Relaxed crystal structures

La6SbI8 (R-3), relaxed in r2SCAN+rVV10:
{"group": "R-3", "cell": {"a": 7.789, "c": 33.168}, "sites": [["La", "18f", -0.0002, 0.3304, 0.0545], ["Sb", "3a", 0, 0, 0], ["I", "6c", 0, 0, 0.3334], ["I", "18f", -0.0001, 0.3321, 0.8843]]}

La2SbCl2 (P-3m1), relaxed in r2SCAN+rVV10:
{"group": "P-3m1", "cell": {"a": 4.589, "c": 8.266}, "sites": [["La", "2d", "1/3", "2/3", 0.2179], ["Sb", "1a", 0, 0, 0], ["Cl", "2d", "1/3", "2/3", 0.6167]]}
